Relaxed structures from a DFT study of Al on C's site at the coherent twin boundary on (111) in C (Fd-3m)

They can include metastable forms and reference structures, such as a clean host or a free molecule. Learned potentials proposed many of the starting structures, and made any amorphous part.

A guest at one site (AlC431, charge -1), relaxed in r2SCAN:
432
Lattice="7.5515 -4.3599 0 0 8.7197 0 0 0 37.0507" pbc="T T T"
C 3.77 -2.177 1.487
C 6.291 -2.18 1.493
C 0 0 1.501
C 2.519 0.002 1.493
C 5.035 0 1.496
C 1.261 2.18 1.493
C 3.782 2.183 1.487
C 6.294 2.177 1.493
C 0 4.352 1.487
C 2.517 4.36 1.496
C 5.033 4.361 1.493
C 1.258 6.537 1.493
C 5.021 -2.899 1.995
C 1.26 -0.728 2.013
C 3.774 -0.725 2.008
C 6.292 -0.729 2.008
C 0 1.455 2.013
C 2.531 1.461 1.995
C 5.037 1.454 2.008
C 1.26 3.63 2.008
C 3.778 3.635 2.008
C 6.292 3.632 2.013
C 0 5.798 1.995
C 2.515 5.813 2.008
C 5.017 -2.896 3.521
C 2.536 1.463 3.521
C 0 5.792 3.521
C 1.264 -0.73 3.555
C 3.775 -0.723 3.552
C 6.29 -0.729 3.552
C 0 1.458 3.555
C 5.038 1.452 3.552
C 1.262 3.631 3.552
C 3.777 3.636 3.552
C 6.288 3.63 3.555
C 2.514 5.811 3.552
C 6.254 -3.611 4.046
C 1.298 0.749 4.046
C 0 7.221 4.046
C 2.517 -1.454 4.07
C 5.027 -1.448 4.064
C 3.784 0.73 4.064
C 6.292 0.717 4.064
C 0 2.906 4.07
C 2.525 2.912 4.064
C 5.035 2.906 4.07
C 1.26 5.077 4.064
C 3.768 5.09 4.064
C 6.109 -3.527 5.539
C 1.444 0.833 5.539
C 0 7.053 5.539
C 2.515 -1.452 5.616
C 5.015 -1.426 5.622
C 3.81 0.729 5.622
C 6.279 0.696 5.622
C 0 2.904 5.616
C 2.537 2.934 5.622
C 5.037 2.907 5.616
C 1.273 5.056 5.622
C 3.743 5.089 5.622
C 3.766 -2.174 6.133
C 6.254 -2.154 6.121
Al 0 0 6.127
C 2.56 0.02 6.121
C 5.035 0 6.13
C 6.29 2.133 6.121
C 1.298 2.206 6.121
C 3.786 2.185 6.133
C 0 4.348 6.133
C 2.517 4.36 6.13
C 4.992 4.38 6.121
C 1.262 6.492 6.121
C 3.77 -2.177 7.683
C 6.288 -2.182 7.686
C 2.519 0.005 7.686
C 5.035 0 7.682
C 1.265 2.178 7.686
C 3.782 2.183 7.683
C 6.297 2.175 7.686
C 0 4.353 7.683
C 2.517 4.36 7.682
C 5.033 4.365 7.686
C 1.255 6.535 7.686
C 0 0 7.895
C 5.031 -2.905 8.203
C 3.775 -0.724 8.202
C 6.291 -0.73 8.202
C 2.521 1.455 8.203
C 5.038 1.452 8.202
C 1.261 3.63 8.202
C 3.777 3.636 8.202
C 0 5.809 8.203
C 2.514 5.812 8.202
C 1.262 -0.729 8.25
C 0 1.457 8.25
C 6.29 3.631 8.25
C 5.036 -2.907 9.775
C 1.278 -0.738 9.806
C 3.778 -0.727 9.774
C 6.292 -0.725 9.774
C 0 1.475 9.806
C 2.517 1.452 9.775
C 5.033 1.451 9.774
C 1.26 3.635 9.774
C 3.774 3.633 9.774
C 6.274 3.622 9.806
C 0 5.814 9.775
C 2.519 5.811 9.774
C 3.777 -2.181 10.29
C 6.291 -2.174 10.303
C 0 0 10.312
C 2.524 -0.001 10.303
C 5.035 0 10.29
C 1.261 2.186 10.303
C 3.775 2.179 10.29
C 6.289 2.175 10.303
C 0 4.361 10.29
C 2.517 4.36 10.29
C 5.028 4.358 10.303
C 1.263 6.535 10.303
C 3.776 -2.18 11.833
C 6.289 -2.177 11.839
C 0 0 11.841
C 2.522 0.002 11.839
C 5.035 0 11.833
C 1.263 2.183 11.839
C 3.776 2.18 11.833
C 6.292 2.175 11.839
C 0 4.359 11.833
C 2.517 4.36 11.833
C 5.03 4.361 11.839
C 1.26 6.535 11.839
C 2.518 -1.454 12.349
C 5.033 -1.453 12.35
C 3.778 0.727 12.35
C 6.293 0.724 12.35
C 0 2.907 12.349
C 2.519 2.907 12.35
C 5.034 2.906 12.349
C 1.259 5.084 12.35
C 3.774 5.087 12.35
C 6.291 -3.632 12.351
C 1.261 0.728 12.351
C 0 7.264 12.351
C 6.292 -3.633 13.889
C 2.518 -1.454 13.889
C 5.033 -1.453 13.889
C 1.26 0.727 13.889
C 3.777 0.727 13.889
C 6.293 0.725 13.889
C 0 2.907 13.889
C 2.519 2.907 13.889
C 5.034 2.906 13.889
C 1.259 5.085 13.889
C 3.775 5.087 13.889
C 0 7.265 13.889
C 5.034 -2.906 14.402
C 1.259 -0.727 14.402
C 3.776 -0.727 14.402
C 6.293 -0.727 14.402
C 0 1.453 14.402
C 2.518 1.453 14.402
C 5.035 1.453 14.402
C 1.259 3.633 14.402
C 3.776 3.633 14.402
C 6.293 3.633 14.402
C 0 5.812 14.402
C 2.517 5.813 14.402
C 5.034 -2.907 15.941
C 1.259 -0.727 15.941
C 3.776 -0.727 15.941
C 6.293 -0.727 15.941
C 0 1.453 15.941
C 2.518 1.453 15.941
C 5.035 1.453 15.941
C 1.259 3.633 15.941
C 3.776 3.633 15.941
C 6.293 3.633 15.941
C 0 5.812 15.941
C 2.517 5.813 15.941
C 3.776 -2.18 16.454
C 6.293 -2.18 16.454
C 0 0 16.454
C 2.517 0 16.454
C 5.035 0 16.454
C 1.259 2.18 16.454
C 3.776 2.18 16.454
C 6.293 2.18 16.454
C 0 4.359 16.454
C 2.517 4.36 16.454
C 5.035 4.36 16.454
C 1.259 6.539 16.454
C 3.776 -2.18 17.993
C 6.293 -2.18 17.993
C 0 0 17.993
C 2.517 0 17.993
C 5.035 0 17.993
C 1.259 2.18 17.993
C 3.776 2.18 17.993
C 6.293 2.18 17.993
C 0 4.359 17.993
C 2.517 4.36 17.993
C 5.035 4.36 17.993
C 1.259 6.539 17.993
C 6.293 -3.634 18.506
C 2.517 -1.454 18.506
C 5.035 -1.454 18.506
C 1.259 0.726 18.506
C 3.776 0.726 18.506
C 6.293 0.726 18.506
C 0 2.906 18.506
C 2.517 2.906 18.506
C 5.035 2.906 18.506
C 1.259 5.086 18.506
C 3.776 5.086 18.506
C 0 7.266 18.506
C 6.293 -3.634 20.045
C 2.517 -1.454 20.045
C 5.035 -1.454 20.045
C 1.259 0.726 20.045
C 3.776 0.726 20.045
C 6.293 0.726 20.045
C 0 2.906 20.045
C 2.517 2.906 20.045
C 5.035 2.906 20.045
C 1.259 5.086 20.045
C 3.776 5.086 20.045
C 0 7.266 20.045
C 5.035 -2.907 20.559
C 1.259 -0.727 20.559
C 3.776 -0.727 20.559
C 6.293 -0.727 20.559
C 0 1.453 20.559
C 2.517 1.453 20.559
C 5.035 1.453 20.559
C 1.259 3.633 20.559
C 3.776 3.633 20.559
C 6.293 3.633 20.559
C 0 5.813 20.559
C 2.517 5.813 20.559
C 5.035 -2.907 22.097
C 1.259 -0.727 22.097
C 3.776 -0.727 22.097
C 6.293 -0.727 22.097
C 0 1.453 22.097
C 2.517 1.453 22.097
C 5.035 1.453 22.097
C 1.259 3.633 22.097
C 3.776 3.633 22.097
C 6.293 3.633 22.097
C 0 5.813 22.097
C 2.517 5.813 22.097
C 3.776 -2.18 22.611
C 6.293 -2.18 22.611
C 0 0 22.611
C 2.517 0 22.611
C 5.035 0 22.611
C 1.259 2.18 22.611
C 3.776 2.18 22.611
C 6.293 2.18 22.611
C 0 4.36 22.611
C 2.517 4.36 22.611
C 5.035 4.36 22.611
C 1.259 6.539 22.611
C 3.776 -2.18 24.149
C 6.293 -2.18 24.149
C 0 0 24.149
C 2.517 0 24.149
C 5.035 0 24.149
C 1.259 2.18 24.149
C 3.776 2.18 24.149
C 6.293 2.18 24.149
C 0 4.36 24.149
C 2.517 4.36 24.149
C 5.035 4.36 24.149
C 1.259 6.539 24.149
C 6.293 -3.634 24.663
C 2.517 -1.454 24.663
C 5.035 -1.454 24.663
C 1.259 0.726 24.663
C 3.776 0.726 24.663
C 6.293 0.726 24.663
C 0 2.906 24.663
C 2.517 2.906 24.663
C 5.035 2.906 24.663
C 1.259 5.086 24.663
C 3.776 5.086 24.663
C 0 7.266 24.663
C 6.293 -3.634 26.2
C 2.517 -1.454 26.2
C 5.035 -1.454 26.2
C 1.259 0.726 26.2
C 3.776 0.726 26.2
C 6.293 0.726 26.2
C 0 2.906 26.2
C 2.517 2.906 26.2
C 5.035 2.906 26.2
C 1.259 5.086 26.2
C 3.776 5.086 26.2
C 0 7.266 26.2
C 5.035 -2.907 26.717
C 1.259 -0.727 26.717
C 3.776 -0.727 26.717
C 6.293 -0.727 26.717
C 0 1.453 26.717
C 2.517 1.453 26.717
C 5.035 1.453 26.717
C 1.259 3.633 26.717
C 3.776 3.633 26.717
C 6.293 3.633 26.717
C 0 5.813 26.717
C 2.517 5.813 26.717
C 5.035 -2.907 28.28
C 1.259 -0.727 28.28
C 3.776 -0.727 28.28
C 6.293 -0.727 28.28
C 0 1.453 28.28
C 2.517 1.453 28.28
C 5.035 1.453 28.28
C 1.259 3.633 28.28
C 3.776 3.633 28.28
C 6.293 3.633 28.28
C 0 5.813 28.28
C 2.517 5.813 28.28
C 6.293 -3.634 28.797
C 2.517 -1.454 28.797
C 5.035 -1.454 28.797
C 1.259 0.726 28.797
C 3.776 0.726 28.797
C 6.293 0.726 28.797
C 0 2.906 28.797
C 2.517 2.906 28.797
C 5.035 2.906 28.797
C 1.259 5.086 28.797
C 3.776 5.086 28.797
C 0 7.266 28.797
C 6.293 -3.634 30.335
C 2.517 -1.454 30.335
C 5.035 -1.454 30.335
C 1.259 0.726 30.335
C 3.776 0.726 30.335
C 6.293 0.726 30.335
C 0 2.906 30.335
C 2.517 2.906 30.335
C 5.035 2.906 30.335
C 1.259 5.086 30.335
C 3.776 5.086 30.335
C 0 7.266 30.335
C 3.776 -2.18 30.848
C 6.293 -2.18 30.848
C 0 0 30.848
C 2.517 0 30.848
C 5.035 0 30.848
C 1.259 2.18 30.848
C 3.776 2.18 30.848
C 6.293 2.18 30.848
C 0 4.36 30.848
C 2.517 4.36 30.848
C 5.035 4.36 30.848
C 1.259 6.539 30.848
C 3.776 -2.18 32.387
C 6.293 -2.18 32.387
C 0 0 32.386
C 2.517 0 32.387
C 5.035 0 32.387
C 1.259 2.18 32.387
C 3.776 2.18 32.387
C 6.293 2.18 32.387
C 0 4.36 32.387
C 2.517 4.36 32.387
C 5.035 4.36 32.387
C 1.259 6.54 32.387
C 5.035 -2.907 32.9
C 1.259 -0.727 32.9
C 3.776 -0.727 32.9
C 6.293 -0.727 32.9
C 0 1.453 32.9
C 2.517 1.453 32.9
C 5.035 1.453 32.9
C 1.259 3.633 32.9
C 3.776 3.633 32.9
C 6.293 3.633 32.9
C 0 5.813 32.9
C 2.517 5.813 32.9
C 5.035 -2.907 34.44
C 1.258 -0.727 34.439
C 3.776 -0.727 34.439
C 6.293 -0.727 34.439
C 0 1.452 34.439
C 2.517 1.453 34.44
C 5.035 1.453 34.439
C 1.259 3.633 34.439
C 3.776 3.633 34.439
C 6.294 3.633 34.439
C 0 5.813 34.44
C 2.517 5.813 34.439
C 6.293 -3.634 34.953
C 2.517 -1.453 34.951
C 5.034 -1.453 34.952
C 1.259 0.726 34.953
C 3.776 0.726 34.952
C 6.293 0.726 34.952
C 0 2.905 34.951
C 2.518 2.906 34.952
C 5.036 2.907 34.951
C 1.259 5.086 34.952
C 3.776 5.086 34.952
C 0 7.266 34.953
C 6.293 -3.634 36.493
C 2.516 -1.453 36.489
C 5.034 -1.453 36.491
C 1.259 0.726 36.493
C 3.777 0.727 36.491
C 6.293 0.725 36.491
C 0 2.905 36.489
C 2.518 2.907 36.491
C 5.036 2.907 36.489
C 1.259 5.085 36.491
C 3.775 5.087 36.491
C 0 7.266 36.493
C 3.772 -2.178 37.001
C 6.293 -2.18 37.005
C 0 0 37.009
C 2.518 0 37.005
C 5.035 0 37.006
C 1.259 2.18 37.005
C 3.78 2.182 37.001
C 6.293 2.179 37.005
C 0 4.355 37.001
C 2.517 4.36 37.006
C 5.034 4.36 37.005
C 1.259 6.539 37.005

A guest at one site (AlC431, charge -1), relaxed in r2SCAN:
432
Lattice="7.5515 -4.3599 0 0 8.7197 0 0 0 37.0507" pbc="T T T"
C 6.284 -2.175 1.481
C 2.522 -0.003 1.489
C 5.035 0 1.499
C 1.259 2.185 1.489
C 3.785 2.185 1.481
C 6.294 2.179 1.499
C -0.001 4.359 1.499
C 2.518 4.359 1.499
C 5.034 4.36 1.499
C 7.547 4.357 1.489
C 1.259 6.529 1.481
C 3.776 6.539 1.499
C 5.033 -2.906 2.011
C 7.529 -2.894 1.984
C 3.778 -0.728 2.013
C 6.292 -0.726 2.011
C 2.54 1.466 1.984
C 5.036 1.454 2.011
C 1.259 3.635 2.013
C 3.778 3.634 2.011
C 6.291 3.632 2.013
C 0 5.811 2.011
C 2.517 5.811 2.011
C 1.259 7.966 1.984
C 7.544 -2.903 3.509
C 2.525 1.457 3.509
C 1.259 7.984 3.509
C 3.779 -0.729 3.561
C 6.296 -0.727 3.56
C 5.033 1.451 3.56
C 7.551 1.455 3.56
C 1.259 3.637 3.561
C 3.774 3.633 3.56
C 6.29 3.631 3.561
C 2.518 5.815 3.56
C 5.036 5.811 3.56
C 1.259 0.726 3.844
C 2.523 -1.454 4.073
C 5.04 -1.457 4.077
C 3.779 0.721 4.073
C 6.293 0.726 4.076
C 0.003 2.911 4.073
C 2.514 2.911 4.073
C 5.029 2.903 4.077
C 7.546 2.906 4.073
C 1.259 5.092 4.077
C 3.776 5.086 4.076
C 6.291 5.081 4.073
C 5.045 -1.46 5.627
C 7.548 -1.407 5.639
Al 1.259 0.726 5.618
C 3.818 0.706 5.639
C 6.293 0.726 5.629
C 5.024 2.9 5.627
C 7.513 2.879 5.639
C 2.521 2.953 5.639
C 1.259 5.098 5.627
C 3.776 5.086 5.629
C 6.251 5.066 5.639
C 2.556 7.239 5.639
C 6.295 -2.182 6.145
C 5.068 -0.004 6.138
C 7.538 0.03 6.138
C 3.774 2.178 6.145
C 6.274 2.152 6.138
C 2.531 4.39 6.138
C 5.001 4.356 6.138
C 1.259 6.541 6.145
C 3.795 6.512 6.138
C 2.7 -0.106 6.218
C 1.259 2.39 6.218
C 7.369 4.254 6.218
C 6.293 -2.18 7.689
C 2.556 -0.023 7.71
C 5.043 -0.004 7.694
C 7.55 0.009 7.694
C 1.259 2.224 7.71
C 3.776 2.179 7.689
C 6.286 2.174 7.694
C 7.513 4.337 7.71
C 2.519 4.369 7.694
C 5.026 4.356 7.694
C 1.259 6.539 7.689
C 3.783 6.534 7.694
C 7.547 -2.905 8.206
C 3.794 -0.738 8.24
C 6.297 -0.725 8.209
C 5.035 1.448 8.209
C 2.522 1.455 8.206
C 7.548 1.455 8.209
C 3.772 3.635 8.209
C 6.275 3.622 8.24
C 1.259 3.654 8.24
C 2.521 5.815 8.209
C 5.035 5.808 8.209
C 1.259 7.988 8.206
C 7.55 -2.906 9.773
C 3.789 -0.734 9.789
C 6.296 -0.727 9.778
C 5.033 1.45 9.778
C 2.519 1.454 9.773
C 7.55 1.455 9.778
C 1.259 3.647 9.789
C 3.773 3.633 9.778
C 6.281 3.625 9.789
C 2.519 5.815 9.778
C 5.036 5.81 9.778
C 1.259 7.991 9.773
C 6.294 -2.181 10.293
C 2.52 -0.002 10.292
C 5.039 -0.002 10.3
C 1.259 2.182 10.292
C 3.775 2.179 10.293
C 6.29 2.177 10.3
C -0.001 4.364 10.3
C 2.518 4.364 10.3
C 5.03 4.358 10.3
C 7.549 4.358 10.292
C 1.259 6.54 10.293
C 3.779 6.536 10.3
C 6.293 -2.181 11.832
C 0 -0.001 11.831
C 2.517 -0.001 11.831
C 5.037 0 11.836
C 7.55 0.001 11.836
C 1.259 2.179 11.831
C 3.776 2.179 11.832
C 6.292 2.177 11.836
C 2.519 4.361 11.836
C 5.032 4.36 11.836
C 1.259 6.54 11.832
C 3.777 6.537 11.836
C 6.293 -3.634 12.346
C 2.518 -1.454 12.346
C 5.035 -1.454 12.348
C 1.259 0.726 12.345
C 3.776 0.726 12.346
C 0 2.906 12.346
C 2.517 2.906 12.346
C 5.034 2.906 12.348
C 1.259 5.087 12.348
C 0 7.266 12.346
C 6.293 0.726 12.352
C 3.776 5.086 12.352
C 6.293 -3.634 13.886
C 2.517 -1.454 13.886
C 5.035 -1.454 13.887
C 1.259 0.726 13.885
C 3.776 0.726 13.886
C 6.293 0.726 13.888
C 0 2.906 13.886
C 2.517 2.906 13.886
C 5.034 2.906 13.887
C 1.259 5.086 13.887
C 3.776 5.086 13.888
C 0 7.266 13.886
C 5.035 -2.907 14.4
C 1.259 -0.727 14.399
C 3.776 -0.727 14.399
C 6.293 -0.727 14.4
C 0 1.453 14.399
C 2.517 1.453 14.399
C 5.034 1.453 14.4
C 1.259 3.633 14.399
C 3.776 3.632 14.4
C 6.293 3.633 14.399
C 0 5.813 14.4
C 2.517 5.813 14.4
C 5.035 -2.907 15.939
C 1.259 -0.727 15.938
C 3.776 -0.727 15.939
C 6.293 -0.727 15.939
C 0 1.453 15.938
C 2.517 1.453 15.938
C 5.034 1.453 15.939
C 1.259 3.633 15.939
C 3.776 3.632 15.939
C 6.293 3.633 15.939
C 0 5.813 15.939
C 2.517 5.813 15.939
C 3.776 -2.18 16.452
C 6.293 -2.181 16.452
C 0 -0.001 16.452
C 2.517 -0.001 16.452
C 5.034 -0.001 16.452
C 1.259 2.179 16.452
C 3.776 2.179 16.452
C 6.293 2.179 16.452
C 0 4.359 16.452
C 2.517 4.359 16.452
C 5.035 4.359 16.452
C 1.259 6.539 16.452
C 3.776 -2.18 17.991
C 6.293 -2.181 17.991
C 0 -0.001 17.991
C 2.517 -0.001 17.991
C 5.035 -0.001 17.991
C 1.259 2.179 17.991
C 3.776 2.179 17.991
C 6.293 2.179 17.991
C 0 4.359 17.991
C 2.517 4.359 17.991
C 5.035 4.359 17.991
C 1.259 6.539 17.991
C 6.293 -3.634 18.504
C 2.517 -1.454 18.504
C 5.035 -1.454 18.504
C 1.259 0.726 18.504
C 3.776 0.726 18.504
C 6.293 0.726 18.504
C 0 2.906 18.504
C 2.517 2.906 18.504
C 5.034 2.906 18.504
C 1.259 5.086 18.504
C 3.776 5.086 18.504
C 0 7.266 18.504
C 6.293 -3.634 20.043
C 2.517 -1.454 20.043
C 5.035 -1.454 20.043
C 1.259 0.726 20.043
C 3.776 0.726 20.043
C 6.293 0.726 20.043
C 0 2.906 20.043
C 2.517 2.906 20.043
C 5.035 2.906 20.043
C 1.259 5.086 20.043
C 3.776 5.086 20.043
C 0 7.266 20.043
C 5.035 -2.907 20.556
C 1.259 -0.727 20.556
C 3.776 -0.727 20.556
C 6.293 -0.727 20.556
C 0 1.453 20.556
C 2.517 1.453 20.556
C 5.035 1.453 20.556
C 1.259 3.633 20.556
C 3.776 3.633 20.556
C 6.293 3.633 20.556
C 0 5.813 20.556
C 2.517 5.813 20.556
C 5.035 -2.907 22.095
C 1.259 -0.727 22.095
C 3.776 -0.727 22.095
C 6.293 -0.727 22.095
C 0 1.453 22.095
C 2.517 1.453 22.095
C 5.035 1.453 22.095
C 1.259 3.633 22.095
C 3.776 3.633 22.095
C 6.293 3.633 22.095
C 0 5.813 22.095
C 2.517 5.813 22.095
C 3.776 -2.18 22.609
C 6.293 -2.18 22.609
C 0 -0.001 22.609
C 2.517 -0.001 22.609
C 5.035 -0.001 22.609
C 1.259 2.179 22.609
C 3.776 2.179 22.609
C 6.293 2.179 22.609
C 0 4.359 22.609
C 2.517 4.359 22.609
C 5.035 4.359 22.609
C 1.259 6.539 22.609
C 3.776 -2.18 24.147
C 6.293 -2.18 24.147
C 0 -0.001 24.147
C 2.517 -0.001 24.147
C 5.035 -0.001 24.147
C 1.259 2.179 24.147
C 3.776 2.179 24.147
C 6.293 2.179 24.147
C 0 4.359 24.147
C 2.517 4.359 24.147
C 5.035 4.359 24.147
C 1.259 6.539 24.147
C 6.293 -3.634 24.661
C 2.517 -1.454 24.661
C 5.035 -1.454 24.661
C 1.259 0.726 24.661
C 3.776 0.726 24.661
C 6.293 0.726 24.661
C 0 2.906 24.661
C 2.517 2.906 24.661
C 5.035 2.906 24.661
C 1.259 5.086 24.661
C 3.776 5.086 24.661
C 0 7.266 24.661
C 6.293 -3.634 26.198
C 2.517 -1.454 26.198
C 5.035 -1.454 26.199
C 1.259 0.726 26.198
C 3.776 0.726 26.198
C 6.293 0.726 26.199
C 0 2.906 26.198
C 2.517 2.906 26.198
C 5.035 2.906 26.199
C 1.259 5.086 26.199
C 3.776 5.086 26.199
C 0 7.266 26.198
C 5.035 -2.907 26.715
C 1.259 -0.727 26.715
C 3.776 -0.727 26.715
C 6.293 -0.727 26.715
C 0 1.453 26.715
C 2.517 1.453 26.715
C 5.035 1.453 26.715
C 1.259 3.633 26.715
C 3.776 3.633 26.715
C 6.293 3.633 26.715
C 0 5.813 26.715
C 2.517 5.813 26.715
C 5.035 -2.907 28.278
C 1.259 -0.727 28.278
C 3.776 -0.727 28.279
C 6.293 -0.727 28.278
C 0 1.453 28.278
C 2.517 1.453 28.278
C 5.035 1.453 28.278
C 1.259 3.633 28.279
C 3.776 3.633 28.278
C 6.293 3.633 28.279
C 0 5.813 28.278
C 2.517 5.813 28.278
C 6.293 -3.634 28.795
C 2.517 -1.454 28.795
C 5.035 -1.454 28.795
C 1.259 0.726 28.795
C 3.776 0.726 28.795
C 6.293 0.726 28.795
C 0 2.906 28.795
C 2.517 2.906 28.795
C 5.035 2.906 28.795
C 1.259 5.086 28.795
C 3.776 5.086 28.795
C 0 7.266 28.795
C 6.293 -3.634 30.333
C 2.517 -1.454 30.333
C 5.035 -1.454 30.333
C 1.259 0.726 30.333
C 3.776 0.726 30.333
C 6.293 0.726 30.333
C 0 2.906 30.333
C 2.517 2.906 30.333
C 5.035 2.906 30.333
C 1.259 5.086 30.333
C 3.776 5.086 30.333
C 0 7.266 30.333
C 3.776 -2.18 30.846
C 6.293 -2.18 30.846
C 0 0 30.846
C 2.517 0 30.846
C 5.035 0 30.846
C 1.259 2.179 30.846
C 3.776 2.179 30.846
C 6.293 2.179 30.846
C 0 4.359 30.846
C 2.517 4.359 30.846
C 5.035 4.359 30.846
C 1.259 6.539 30.846
C 3.776 -2.18 32.385
C 6.293 -2.18 32.386
C 0 0 32.385
C 2.517 0 32.385
C 5.034 0 32.385
C 1.259 2.179 32.385
C 3.776 2.179 32.386
C 6.293 2.179 32.385
C 0 4.359 32.385
C 2.517 4.359 32.385
C 5.035 4.36 32.385
C 1.259 6.539 32.386
C 5.034 -2.907 32.899
C 1.259 -0.727 32.899
C 3.776 -0.727 32.898
C 6.293 -0.727 32.899
C 0 1.453 32.899
C 2.517 1.453 32.899
C 5.035 1.453 32.899
C 1.259 3.632 32.898
C 3.776 3.633 32.899
C 6.294 3.633 32.898
C 0 5.812 32.899
C 2.517 5.812 32.899
C 5.034 -2.907 34.438
C 1.259 -0.727 34.438
C 3.775 -0.727 34.436
C 6.293 -0.727 34.438
C 0 1.453 34.438
C 2.518 1.453 34.438
C 5.035 1.453 34.438
C 1.259 3.632 34.436
C 3.777 3.633 34.438
C 6.294 3.633 34.436
C 0 5.812 34.438
C 2.517 5.812 34.438
C 5.033 -1.453 34.95
C 5.037 2.907 34.95
C 1.259 5.084 34.95
C 6.292 -3.634 34.951
C 1.259 0.726 34.952
C 3.777 0.726 34.951
C 6.293 0.726 34.952
C 0 2.907 34.951
C 2.518 2.907 34.951
C 3.776 5.086 34.952
C 0 7.265 34.951
C 2.518 7.265 34.951
C 6.291 -3.633 36.49
C 5.032 -1.452 36.488
C 7.55 -1.453 36.49
C 1.259 0.726 36.492
C 3.778 0.727 36.49
C 6.293 0.726 36.493
C 2.519 2.907 36.49
C 5.037 2.908 36.488
C 1.259 5.083 36.488
C 3.776 5.086 36.493
C 0 7.264 36.49
C 2.518 7.264 36.49
C 3.775 -2.181 37.006
C 6.286 -2.176 36.998
C 2.52 -0.002 37.003
C 5.034 0 37.006
C 1.259 2.182 37.003
C 3.783 2.183 36.998
C 6.294 2.179 37.006
C 0 4.359 37.006
C 2.518 4.359 37.006
C 5.035 4.36 37.006
C 7.549 4.358 37.003
C 1.259 6.531 36.998
